Relaxed structures from a DFT study of an adlayer of AlF on Mo(111)

They can include metastable forms and reference structures, such as a clean host or a free molecule. Learned potentials proposed many of the starting structures, and made any amorphous part.

A slab (Al16F16Mo84), relaxed in rev-vdW-DF2 with the first 42 atoms held:
116
Lattice="11.7814 0 0 -5.8907 10.203 0 0 0 27.5" pbc="T T F"
Mo 9.257 0.486 6
Mo 1.683 1.943 6
Mo 5.891 3.401 6
Mo -1.683 4.859 6
Mo 2.525 6.316 6
Mo 6.732 7.774 6
Mo -0.841 9.231 6
Mo 6.732 0.972 6.909
Mo -0.841 2.429 6.909
Mo 3.366 3.887 6.909
Mo 7.574 5.344 6.909
Mo 0 6.802 6.909
Mo 4.208 8.26 6.909
Mo -3.366 9.717 6.909
Mo 0 0 7.818
Mo 4.208 1.458 7.818
Mo 8.415 2.915 7.818
Mo 0.842 4.373 7.818
Mo 5.049 5.83 7.818
Mo -2.525 7.288 7.818
Mo 1.683 8.745 7.818
Mo 9.257 0.486 8.727
Mo 1.683 1.943 8.727
Mo 5.891 3.401 8.727
Mo -1.683 4.859 8.727
Mo 2.525 6.316 8.727
Mo 6.732 7.774 8.727
Mo -0.841 9.231 8.727
Mo 6.732 0.972 9.636
Mo -0.841 2.429 9.636
Mo 3.366 3.887 9.636
Mo 7.574 5.344 9.636
Mo 0 6.802 9.636
Mo 4.208 8.26 9.636
Mo -3.366 9.717 9.636
Mo 0 0 10.545
Mo 4.208 1.458 10.545
Mo 8.415 2.915 10.545
Mo 0.842 4.373 10.545
Mo 5.049 5.83 10.545
Mo -2.525 7.288 10.545
Mo 1.683 8.745 10.545
Mo 9.262 0.489 11.46
Mo 1.68 1.941 11.466
Mo 5.895 3.403 11.469
Mo -1.68 4.857 11.473
Mo 2.523 6.314 11.464
Mo 6.738 7.772 11.465
Mo -0.837 9.232 11.464
Mo 6.736 0.98 12.362
Mo -0.831 2.433 12.379
Mo 3.351 3.884 12.366
Mo 7.58 5.335 12.39
Mo -0.008 6.8 12.381
Mo 4.196 8.254 12.377
Mo -3.363 9.706 12.378
Mo 0.014 -0.001 13.326
Mo 4.199 1.448 13.286
Mo 8.424 2.919 13.307
Mo 0.821 4.373 13.323
Mo 5.047 5.827 13.305
Mo -2.515 7.291 13.309
Mo 1.677 8.735 13.302
Mo 9.249 0.534 14.081
Mo 1.716 1.917 14.114
Mo 5.902 3.391 14.125
Mo -1.685 4.843 14.124
Mo 2.501 6.328 14.113
Mo 6.746 7.752 14.078
Mo -0.867 9.249 14.098
Mo 6.719 0.967 15.059
Mo 3.344 3.895 15.063
Mo 4.213 8.265 15.139
Mo -0.819 2.409 15.246
Mo 7.553 5.357 15.191
Mo 0.033 6.821 15.261
Mo -3.358 9.73 15.279
Mo 5.912 10.14 15.811
Mo 0.891 4.33 15.928
Mo 4.872 5.87 15.869
Mo 1.714 8.789 15.858
Mo -2.512 7.319 15.982
Mo 4.205 1.533 16.102
Mo 8.418 2.922 16.161
Al 9.275 0.414 16.736
Al -1.804 4.938 16.729
Al 6.7 7.697 16.703
Al -0.845 9.309 16.738
Al 1.611 1.937 16.813
Al 5.94 3.483 16.758
Al 2.214 6.363 16.952
Al 6.901 1.144 17.628
Al 3.316 3.943 17.7
Al 4.035 8.104 17.73
Al -1.127 2.339 17.848
Al -3.429 9.835 18.035
F 5.148 4.596 18.054
Al -0.372 6.939 18.143
F -0.654 5.051 18.208
F 10.215 0.683 18.443
F 6.688 6.906 18.385
F -0.257 8.774 18.427
F 1.301 0.994 18.512
Al -3.233 6.898 18.578
Al 4.404 1.597 18.659
F 1.278 6.647 18.733
Al 8.329 3.585 18.772
F 6.033 1.077 19.249
F -3.63 8.546 19.305
F -1.74 3.054 19.385
F 3.618 3.077 19.361
F 8.361 5.299 19.381
F 4.196 8.172 19.386
F 3.511 0.355 19.49
F -1.603 6.984 19.485
F 7.381 3.021 20.031

A slab (Mo84), relaxed in rev-vdW-DF2 with the first 42 atoms held:
84
Lattice="11.7814 0 0 -5.8907 10.203 0 0 0 27.5" pbc="T T F"
Mo 9.257 0.486 6
Mo 1.683 1.943 6
Mo 5.891 3.401 6
Mo -1.683 4.859 6
Mo 2.525 6.316 6
Mo 6.732 7.774 6
Mo -0.841 9.231 6
Mo 6.732 0.972 6.909
Mo -0.841 2.429 6.909
Mo 3.366 3.887 6.909
Mo 7.574 5.344 6.909
Mo 0 6.802 6.909
Mo 4.208 8.26 6.909
Mo -3.366 9.717 6.909
Mo 0 0 7.818
Mo 4.208 1.458 7.818
Mo 8.415 2.915 7.818
Mo 0.842 4.373 7.818
Mo 5.049 5.83 7.818
Mo -2.525 7.288 7.818
Mo 1.683 8.745 7.818
Mo 9.257 0.486 8.727
Mo 1.683 1.943 8.727
Mo 5.891 3.401 8.727
Mo -1.683 4.859 8.727
Mo 2.525 6.316 8.727
Mo 6.732 7.774 8.727
Mo -0.841 9.231 8.727
Mo 6.732 0.972 9.636
Mo -0.841 2.429 9.636
Mo 3.366 3.887 9.636
Mo 7.574 5.344 9.636
Mo 0 6.802 9.636
Mo 4.208 8.26 9.636
Mo -3.366 9.717 9.636
Mo 0 0 10.545
Mo 4.208 1.458 10.545
Mo 8.415 2.915 10.545
Mo 0.842 4.373 10.545
Mo 5.049 5.83 10.545
Mo -2.525 7.288 10.545
Mo 1.683 8.745 10.545
Mo 9.257 0.487 11.465
Mo 1.684 1.944 11.465
Mo 5.891 3.402 11.465
Mo -1.683 4.86 11.465
Mo 2.525 6.317 11.465
Mo 6.733 7.775 11.465
Mo -0.841 9.232 11.465
Mo 6.73 0.967 12.402
Mo -0.843 2.425 12.402
Mo 3.364 3.882 12.403
Mo 7.572 5.34 12.403
Mo -0.001 6.798 12.403
Mo 4.206 8.255 12.403
Mo -3.368 9.713 12.403
Mo 11.776 -0.001 13.287
Mo 4.203 1.457 13.287
Mo 8.411 2.914 13.287
Mo 0.836 4.372 13.287
Mo 5.044 5.829 13.287
Mo -2.53 7.287 13.287
Mo 1.678 8.745 13.286
Mo 9.249 0.484 14.3
Mo 1.676 1.942 14.302
Mo 5.883 3.399 14.301
Mo -1.69 4.857 14.301
Mo 2.517 6.315 14.3
Mo 6.725 7.772 14.301
Mo -0.848 9.229 14.3
Mo 6.725 0.969 15.022
Mo -0.848 2.426 15.021
Mo 3.36 3.885 15.022
Mo 7.567 5.342 15.023
Mo -0.006 6.799 15.023
Mo 4.201 8.257 15.022
Mo -3.372 9.714 15.022
Mo 4.198 1.454 15.74
Mo 8.406 2.912 15.74
Mo 0.832 4.369 15.74
Mo 5.04 5.827 15.74
Mo -2.534 7.284 15.74
Mo 1.673 8.741 15.739
Mo 5.882 10.199 15.74
